Relaxed crystal structures

CsLuF4 (P21/c), relaxed in r2SCAN:
{"group": "P2_1/c", "cell": {"a": 6.99, "b": 5.913, "c": 5.696, "beta": 88.52}, "sites": [["Cs", "2d", 0.5, 0, 0.5], ["Lu", "2a", 0, 0, 0], ["F", "4e", 0.9511, 0.1855, 0.3203], ["F", "4e", 0.2948, 0.0598, 0.0111]]}

CsTaF6 (Cmmm), relaxed in r2SCAN:
{"group": "Cmmm", "cell": {"a": 6.729, "b": 8.032, "c": 5.688}, "sites": [["Cs", "2c", 0.5, 0, 0.5], ["Ta", "2a", 0, 0, 0], ["F", "4g", 0.2833, 0, 0], ["F", "8n", 0, 0.1664, 0.2391]]}
